Relaxed structures from a DFT study of CC(O)O adsorbed on Rh(211)

They can include metastable forms and reference structures, such as a clean host or a free molecule. Learned potentials proposed many of the starting structures, and made any amorphous part.

A slab (C2O2Rh72), relaxed in rev-vdW-DF2 with the first 36 atoms held:
76
Lattice="10.4379 0 0 -2.0876 10.227 0 0 0 25" pbc="T T F"
Rh 9.394 0.852 6
Rh 7.307 2.557 6
Rh 5.219 4.261 6
Rh 3.131 5.966 6
Rh 1.044 7.67 6
Rh -1.044 9.375 6
Rh 3.479 0 6.778
Rh 1.392 1.704 6.778
Rh -0.696 3.409 6.778
Rh 7.654 5.114 6.778
Rh 5.567 6.818 6.778
Rh 3.479 8.523 6.778
Rh 5.915 0.852 7.556
Rh 3.827 2.557 7.556
Rh 1.74 4.261 7.556
Rh -0.348 5.966 7.556
Rh 8.002 7.67 7.556
Rh 5.915 9.375 7.556
Rh 0 0 8.334
Rh 8.35 1.704 8.334
Rh 6.263 3.409 8.334
Rh 4.175 5.114 8.334
Rh 2.088 6.818 8.334
Rh 0 8.523 8.334
Rh 2.436 0.852 9.112
Rh 0.348 2.557 9.112
Rh 8.698 4.261 9.112
Rh 6.611 5.966 9.112
Rh 4.523 7.67 9.112
Rh 2.436 9.375 9.112
Rh 6.959 0 9.89
Rh 4.871 1.704 9.89
Rh 2.783 3.409 9.89
Rh 0.696 5.114 9.89
Rh -1.392 6.818 9.89
Rh 6.959 8.523 9.89
Rh 9.388 0.831 10.645
Rh 5.2 4.251 10.645
Rh 1.045 7.672 10.633
Rh 7.297 2.545 10.658
Rh 3.118 5.952 10.652
Rh -1.054 9.359 10.652
Rh 1.372 1.679 11.394
Rh 9.722 3.389 11.405
Rh 7.639 5.09 11.405
Rh 5.546 6.794 11.394
Rh 3.462 8.5 11.396
Rh 1.373 10.206 11.396
Rh 5.899 0.833 12.172
Rh 3.852 2.544 12.196
Rh 1.741 4.26 12.176
Rh -0.333 5.984 12.158
Rh 8 7.671 12.176
Rh 5.897 9.397 12.196
Rh 10.431 0.005 13.026
Rh 4.182 5.108 13.026
Rh 2.085 6.811 13.031
Rh -0.006 8.518 13.031
Rh 8.353 1.679 13.125
Rh 6.238 3.407 13.125
Rh 2.426 0.835 13.692
Rh 0.388 2.539 13.704
Rh 6.585 6.001 13.704
Rh 4.508 7.657 13.692
Rh 2.393 9.322 13.686
Rh 8.714 4.281 13.791
Rh 2.755 3.366 14.413
Rh 0.675 5.069 14.408
Rh 9.007 6.789 14.408
Rh 6.922 8.486 14.413
Rh 4.771 1.64 14.474
C 7.569 2.878 14.518
Rh 4.827 10.116 14.474
O 6.335 1.367 15.873
C 7.212 2.435 15.889
O 7.618 2.921 16.915

A slab (C2O2Rh72), relaxed in rev-vdW-DF2 with the first 36 atoms held:
76
Lattice="10.4379 0 0 -2.0876 10.227 0 0 0 25" pbc="T T F"
Rh 9.394 0.852 6
Rh 7.307 2.557 6
Rh 5.219 4.261 6
Rh 3.131 5.966 6
Rh 1.044 7.67 6
Rh -1.044 9.375 6
Rh 3.479 0 6.778
Rh 1.392 1.704 6.778
Rh -0.696 3.409 6.778
Rh 7.654 5.114 6.778
Rh 5.567 6.818 6.778
Rh 3.479 8.523 6.778
Rh 5.915 0.852 7.556
Rh 3.827 2.557 7.556
Rh 1.74 4.261 7.556
Rh -0.348 5.966 7.556
Rh 8.002 7.67 7.556
Rh 5.915 9.375 7.556
Rh 0 0 8.334
Rh 8.35 1.704 8.334
Rh 6.263 3.409 8.334
Rh 4.175 5.114 8.334
Rh 2.088 6.818 8.334
Rh 0 8.523 8.334
Rh 2.436 0.852 9.112
Rh 0.348 2.557 9.112
Rh 8.698 4.261 9.112
Rh 6.611 5.966 9.112
Rh 4.523 7.67 9.112
Rh 2.436 9.375 9.112
Rh 6.959 0 9.89
Rh 4.871 1.704 9.89
Rh 2.783 3.409 9.89
Rh 0.696 5.114 9.89
Rh -1.392 6.818 9.89
Rh 6.959 8.523 9.89
Rh 5.214 4.243 10.648
Rh 3.13 5.948 10.645
Rh 1.027 7.665 10.645
Rh -1.06 9.366 10.648
Rh 9.387 0.847 10.651
Rh 7.303 2.548 10.651
Rh 1.374 1.682 11.402
Rh 9.726 3.389 11.397
Rh 7.636 5.092 11.402
Rh 5.539 6.796 11.406
Rh 3.466 8.507 11.392
Rh 1.376 10.195 11.406
Rh 5.924 0.841 12.179
Rh 3.827 2.548 12.174
Rh 1.735 4.261 12.191
Rh -0.347 5.961 12.191
Rh 7.994 7.668 12.174
Rh 5.902 9.381 12.179
Rh 10.428 0.004 13.036
Rh 8.355 1.71 13.044
Rh 6.269 3.4 13.036
Rh 4.2 5.076 13.011
Rh 2.058 6.781 13
Rh -0.042 8.539 13.011
Rh 2.422 0.84 13.701
Rh 0.344 2.568 13.706
Rh 8.71 4.26 13.706
Rh 6.602 5.949 13.701
Rh 4.54 7.641 13.797
Rh 2.404 9.384 13.798
Rh 6.966 0.009 14.437
Rh 4.839 1.667 14.415
Rh 2.774 3.352 14.416
Rh 8.993 6.797 14.416
Rh 6.929 8.483 14.415
Rh 0.694 5.111 14.484
C 2.746 7.622 14.646
O 1.507 6.1 16.023
C 2.351 7.125 16.012
O 2.786 7.643 17.025

A slab (C2O2Rh72), relaxed in rev-vdW-DF2 with the first 36 atoms held:
76
Lattice="10.4379 0 0 -2.0876 10.227 0 0 0 25" pbc="T T F"
Rh 9.394 0.852 6
Rh 7.307 2.557 6
Rh 5.219 4.261 6
Rh 3.131 5.966 6
Rh 1.044 7.67 6
Rh -1.044 9.375 6
Rh 3.479 0 6.778
Rh 1.392 1.704 6.778
Rh -0.696 3.409 6.778
Rh 7.654 5.114 6.778
Rh 5.567 6.818 6.778
Rh 3.479 8.523 6.778
Rh 5.915 0.852 7.556
Rh 3.827 2.557 7.556
Rh 1.74 4.261 7.556
Rh -0.348 5.966 7.556
Rh 8.002 7.67 7.556
Rh 5.915 9.375 7.556
Rh 0 0 8.334
Rh 8.35 1.704 8.334
Rh 6.263 3.409 8.334
Rh 4.175 5.114 8.334
Rh 2.088 6.818 8.334
Rh 0 8.523 8.334
Rh 2.436 0.852 9.112
Rh 0.348 2.557 9.112
Rh 8.698 4.261 9.112
Rh 6.611 5.966 9.112
Rh 4.523 7.67 9.112
Rh 2.436 9.375 9.112
Rh 6.959 0 9.89
Rh 4.871 1.704 9.89
Rh 2.783 3.409 9.89
Rh 0.696 5.114 9.89
Rh -1.392 6.818 9.89
Rh 6.959 8.523 9.89
Rh 9.394 0.827 10.633
Rh 7.294 2.541 10.643
Rh 5.194 4.255 10.633
Rh 1.043 7.669 10.64
Rh 3.116 5.956 10.651
Rh -1.05 9.357 10.651
Rh 1.374 1.684 11.396
Rh 9.717 3.386 11.41
Rh 7.637 5.085 11.41
Rh 5.55 6.797 11.397
Rh 3.462 8.506 11.4
Rh 1.379 10.207 11.4
Rh 5.902 0.837 12.187
Rh 3.84 2.554 12.189
Rh 1.739 4.265 12.176
Rh -0.344 5.971 12.173
Rh 8.007 7.67 12.176
Rh 5.91 9.386 12.189
Rh 0.003 0.009 13.02
Rh 4.183 5.118 13.02
Rh 2.087 6.821 13.033
Rh 0.003 8.523 13.033
Rh 8.362 1.681 13.065
Rh 6.237 3.416 13.065
Rh 2.432 0.844 13.693
Rh 0.38 2.543 13.704
Rh 6.591 5.995 13.704
Rh 4.516 7.665 13.693
Rh 2.433 9.372 13.709
Rh 8.688 4.248 13.837
Rh 2.735 3.39 14.412
Rh 0.66 5.069 14.412
Rh 9.01 6.774 14.412
Rh 6.95 8.472 14.412
Rh 4.765 1.692 14.494
C 7.506 2.801 14.487
Rh 4.88 10.121 14.494
C 6.919 2.082 15.659
O 7.537 1.043 16.13
O 5.777 2.48 16.131

A slab (C2O2Rh72), relaxed in rev-vdW-DF2 with the first 36 atoms held:
76
Lattice="10.4379 0 0 -2.0876 10.227 0 0 0 25" pbc="T T F"
Rh 9.394 0.852 6
Rh 7.307 2.557 6
Rh 5.219 4.261 6
Rh 3.131 5.966 6
Rh 1.044 7.67 6
Rh -1.044 9.375 6
Rh 3.479 0 6.778
Rh 1.392 1.704 6.778
Rh -0.696 3.409 6.778
Rh 7.654 5.114 6.778
Rh 5.567 6.818 6.778
Rh 3.479 8.523 6.778
Rh 5.915 0.852 7.556
Rh 3.827 2.557 7.556
Rh 1.74 4.261 7.556
Rh -0.348 5.966 7.556
Rh 8.002 7.67 7.556
Rh 5.915 9.375 7.556
Rh 0 0 8.334
Rh 8.35 1.704 8.334
Rh 6.263 3.409 8.334
Rh 4.175 5.114 8.334
Rh 2.088 6.818 8.334
Rh 0 8.523 8.334
Rh 2.436 0.852 9.112
Rh 0.348 2.557 9.112
Rh 8.698 4.261 9.112
Rh 6.611 5.966 9.112
Rh 4.523 7.67 9.112
Rh 2.436 9.375 9.112
Rh 6.959 0 9.89
Rh 4.871 1.704 9.89
Rh 2.783 3.409 9.89
Rh 0.696 5.114 9.89
Rh -1.392 6.818 9.89
Rh 6.959 8.523 9.89
Rh 9.385 0.841 10.649
Rh 5.208 4.248 10.644
Rh 3.122 5.955 10.644
Rh 1.033 7.657 10.644
Rh 7.295 2.542 10.653
Rh -1.056 9.361 10.653
Rh 1.37 1.675 11.4
Rh 9.718 3.382 11.4
Rh 7.633 5.092 11.392
Rh 5.538 6.795 11.419
Rh 3.463 8.49 11.419
Rh 1.375 10.202 11.391
Rh 1.723 4.241 12.15
Rh 5.912 0.851 12.177
Rh 3.819 2.555 12.179
Rh -0.347 5.957 12.179
Rh 8.002 7.667 12.177
Rh 5.903 9.361 12.184
Rh -0.001 0.002 13.036
Rh 8.352 1.704 13.036
Rh 6.244 3.412 13.026
Rh 0.007 8.505 13.026
Rh 4.175 5.13 13.063
Rh 2.104 6.82 13.065
Rh 2.418 0.815 13.684
Rh 0.334 2.539 13.694
Rh 8.666 4.237 13.684
Rh 6.637 5.952 13.698
Rh 2.416 9.398 13.698
Rh 4.542 7.694 13.779
Rh 6.938 0.007 14.416
Rh 4.815 1.673 14.412
Rh 2.764 3.395 14.438
Rh 0.688 5.092 14.439
Rh 9.027 6.756 14.412
Rh 6.97 8.503 14.416
C 2.742 5.485 14.566
O 4.081 7.128 15.689
C 3.261 6.109 15.838
O 2.914 5.663 16.926

A slab (C2O2Rh72), relaxed in rev-vdW-DF2 with the first 36 atoms held:
76
Lattice="10.4379 0 0 -2.0876 10.227 0 0 0 25" pbc="T T F"
Rh 9.394 0.852 6
Rh 7.307 2.557 6
Rh 5.219 4.261 6
Rh 3.131 5.966 6
Rh 1.044 7.67 6
Rh -1.044 9.375 6
Rh 3.479 0 6.778
Rh 1.392 1.704 6.778
Rh -0.696 3.409 6.778
Rh 7.654 5.114 6.778
Rh 5.567 6.818 6.778
Rh 3.479 8.523 6.778
Rh 5.915 0.852 7.556
Rh 3.827 2.557 7.556
Rh 1.74 4.261 7.556
Rh -0.348 5.966 7.556
Rh 8.002 7.67 7.556
Rh 5.915 9.375 7.556
Rh 0 0 8.334
Rh 8.35 1.704 8.334
Rh 6.263 3.409 8.334
Rh 4.175 5.114 8.334
Rh 2.088 6.818 8.334
Rh 0 8.523 8.334
Rh 2.436 0.852 9.112
Rh 0.348 2.557 9.112
Rh 8.698 4.261 9.112
Rh 6.611 5.966 9.112
Rh 4.523 7.67 9.112
Rh 2.436 9.375 9.112
Rh 6.959 0 9.89
Rh 4.871 1.704 9.89
Rh 2.783 3.409 9.89
Rh 0.696 5.114 9.89
Rh -1.392 6.818 9.89
Rh 6.959 8.523 9.89
Rh 7.3 2.539 10.637
Rh 5.215 4.245 10.633
Rh 3.115 5.954 10.634
Rh 9.385 0.837 10.654
Rh 1.027 7.658 10.65
Rh -1.056 9.361 10.653
Rh 1.367 1.679 11.401
Rh 9.723 3.389 11.397
Rh 7.626 5.096 11.427
Rh 5.547 6.785 11.412
Rh 3.461 8.5 11.393
Rh 1.368 10.205 11.404
Rh 5.909 0.85 12.172
Rh 3.8 2.542 12.16
Rh 1.741 4.253 12.192
Rh -0.345 5.964 12.182
Rh 7.986 7.653 12.195
Rh 5.917 9.376 12.175
Rh 0.004 0.004 13.044
Rh 8.351 1.71 13.027
Rh 4.183 5.112 13
Rh 2.097 6.801 13.016
Rh 0.001 8.529 13.038
Rh 6.301 3.424 13.051
Rh 2.423 0.848 13.704
Rh 0.344 2.544 13.692
Rh 8.723 4.257 13.705
Rh 4.509 7.699 13.694
Rh 2.416 9.336 13.681
Rh 6.615 5.999 13.824
Rh 4.87 1.671 14.43
C 4.871 3.714 14.444
Rh 0.665 5.074 14.42
Rh -1.385 6.798 14.421
Rh 6.933 8.534 14.421
Rh 4.817 10.2 14.409
Rh 2.763 3.444 14.547
C 4.851 4.633 15.606
O 5.771 5.502 15.777
O 3.772 4.513 16.285
